Relaxed surfaces of PbTlHf3In9B14O42 (R3)

Miller indices refer to the conventional cell with roughly a = 4.9 Å, c = 115.0 Å. A slab's termination, or an adsorbate's site, needn't be the most stable one. Unless it was free, the lattice is the bulk crystal's, which may come from another functional.

A (0001) slab (14 B, 3 Hf, 9 In, 42 O, 1 Pb and 1 Tl atoms), relaxed in r2SCAN with the first 54 atoms held:
70
Lattice="4.8813 0 0 -2.4407 4.2273 0 0 0 51.0724" pbc="T T F"
B 0 0 12.044
O 3.525 0.198 12.083
O 0.85 1.076 12.083
O 2.947 2.953 12.083
Pb 0 2.818 13.456
O 1.604 0.333 15.562
O 3.791 1.223 15.562
B 2.441 1.409 15.558
O 1.927 2.672 15.562
Hf 0 0 16.682
O 0.657 1.601 18.056
B 0 2.818 18.06
O -1.382 2.858 18.056
O 0.726 3.995 18.056
In 2.441 1.409 19.338
B 0 0 20.606
O -0.687 1.197 20.603
O 1.747 3.034 20.603
O -1.061 4.224 20.603
In 0 2.818 21.902
O 3.137 0.218 23.162
O 1.061 1.402 23.162
B 2.441 1.409 23.166
O 3.124 2.607 23.162
In 0 0 24.462
O -0.696 1.627 25.722
B 0 2.818 25.726
O 1.379 2.811 25.722
O -0.683 4.017 25.722
In 2.441 1.409 27.022
B 0 0 28.286
O 0.683 1.198 28.282
O -1.744 3.037 28.282
O 1.061 4.22 28.282
In 0 2.818 29.582
O 1.744 0.218 30.842
B 2.441 1.409 30.846
O 3.82 1.401 30.842
O 1.758 2.608 30.842
In 0 0 32.142
O 0.696 1.628 33.402
O -1.379 2.811 33.402
B 0 2.818 33.406
O 0.683 4.017 33.402
In 2.441 1.409 34.702
B 0 0 35.966
O -0.683 1.199 35.962
O 1.744 3.037 35.962
O -1.061 4.219 35.962
In 0 2.818 37.262
O 3.14 0.22 38.521
O 1.061 1.398 38.521
B 2.441 1.409 38.526
O 3.121 2.609 38.521
Tl 0 0 7.625
O -0.786 1.698 9.575
O 1.363 2.698 9.575
B 0 2.818 9.561
O -0.577 4.059 9.575
Hf 2.441 1.409 10.683
In 0 0 39.85
O -0.742 1.652 41.061
B 0 2.818 41.071
O 1.381 2.759 41.061
O -0.639 4.044 41.061
Hf 2.441 1.409 42.498
O 3.534 0.152 43.539
O 0.805 1.09 43.539
O 2.983 2.985 43.539
B 0 0 43.593

A (0001) slab (28 B, 6 Hf, 18 In, 84 O, 2 Pb and 2 Tl atoms), relaxed in r2SCAN with the first 118 atoms held:
140
Lattice="4.8813 0 0 0 8.4547 0 0 0 53.2236" pbc="T T F"
B 0 0 12.044
B 2.441 4.227 12.044
O 3.525 0.198 12.083
O 0.85 1.076 12.083
O 2.947 2.953 12.083
O 1.084 4.426 12.083
O 3.291 5.303 12.083
O 0.506 7.181 12.083
Pb 0 2.818 13.456
Pb 2.441 7.046 13.456
O 1.604 0.333 15.562
O 3.791 1.223 15.562
B 2.441 1.409 15.558
O 1.927 2.672 15.562
O 4.044 4.56 15.562
O 1.351 5.45 15.562
B 0 5.636 15.558
O 4.368 6.899 15.562
Hf 0 0 16.682
Hf 2.441 4.227 16.682
O 0.657 1.601 18.056
B 0 2.818 18.06
O 3.499 2.858 18.056
O 0.726 3.995 18.056
O 3.097 5.829 18.056
B 2.441 7.046 18.06
O 1.058 7.086 18.056
O 3.166 8.223 18.056
In 2.441 1.409 19.338
In 0 5.636 19.338
B 0 0 20.606
O 4.195 1.197 20.603
O 1.747 3.034 20.603
B 2.441 4.227 20.606
O 3.821 4.224 20.603
O 1.754 5.424 20.603
O 4.188 7.262 20.603
O 1.38 8.451 20.603
In 0 2.818 21.902
In 2.441 7.046 21.902
O 3.137 0.218 23.162
O 1.061 1.402 23.162
B 2.441 1.409 23.166
O 3.124 2.607 23.162
O 0.696 4.446 23.162
B 0 5.636 23.166
O 3.502 5.629 23.162
O 0.683 6.835 23.162
In 0 0 24.462
In 2.441 4.227 24.462
O 4.185 1.627 25.722
B 0 2.818 25.726
O 1.379 2.811 25.722
O 4.198 4.017 25.722
O 1.744 5.855 25.722
B 2.441 7.046 25.726
O 3.82 7.038 25.722
O 1.758 8.244 25.722
In 2.441 1.409 27.022
In 0 5.636 27.022
B 0 0 28.286
O 0.683 1.198 28.282
O 3.137 3.037 28.282
O 1.061 4.22 28.282
B 2.441 4.227 28.286
O 3.124 5.426 28.282
O 0.696 7.264 28.282
O 3.502 8.447 28.282
In 0 2.818 29.582
In 2.441 7.046 29.582
O 1.744 0.218 30.842
B 2.441 1.409 30.846
O 3.82 1.401 30.842
O 1.758 2.608 30.842
O 4.185 4.446 30.842
B 0 5.636 30.846
O 1.379 5.629 30.842
O 4.198 6.835 30.842
In 0 0 32.142
In 2.441 4.227 32.142
O 0.696 1.628 33.402
B 0 2.818 33.406
O 3.502 2.811 33.402
O 0.683 4.017 33.402
O 3.137 5.855 33.402
O 1.061 7.038 33.402
B 2.441 7.046 33.406
O 3.124 8.244 33.402
In 2.441 1.409 34.702
In 0 5.636 34.702
B 0 0 35.966
O 4.198 1.199 35.962
O 1.744 3.037 35.962
B 2.441 4.227 35.966
O 3.82 4.219 35.962
O 1.758 5.426 35.962
O 4.185 7.264 35.962
O 1.379 8.447 35.962
In 0 2.818 37.262
In 2.441 7.046 37.262
O 3.14 0.22 38.521
O 1.061 1.398 38.521
B 2.441 1.409 38.526
O 3.121 2.609 38.521
O 0.699 4.447 38.521
B 0 5.636 38.526
O 3.502 5.626 38.521
O 0.68 6.837 38.521
In 0 0 39.826
In 2.441 4.227 39.826
O 4.149 1.646 41.069
B 0 2.818 41.073
O 1.382 2.77 41.069
O 4.232 4.039 41.069
O 1.708 5.873 41.069
B 2.441 7.046 41.073
O 3.822 6.997 41.069
O 1.792 8.266 41.069
Tl 0.001 8.442 7.836
O 4.097 1.66 9.527
O 1.889 8.312 9.515
O 1.345 2.654 9.566
B 4.876 2.803 9.554
O 1.642 5.967 9.611
O 3.808 6.944 9.572
B 2.442 7.05 9.561
O 4.288 4.015 9.651
Hf 2.442 1.445 10.643
Hf 4.879 5.601 10.64
Hf 2.44 1.374 42.46
Hf 0.002 5.672 42.467
O 3.268 5.29 43.524
O 0.555 7.235 43.497
B 0.001 0.009 43.574
O 3.535 0.194 43.56
O 0.807 1.133 43.59
O 2.97 2.951 43.603
B 2.444 4.224 43.56
O 1.08 4.358 43.552
Tl 0.001 2.831 45.268
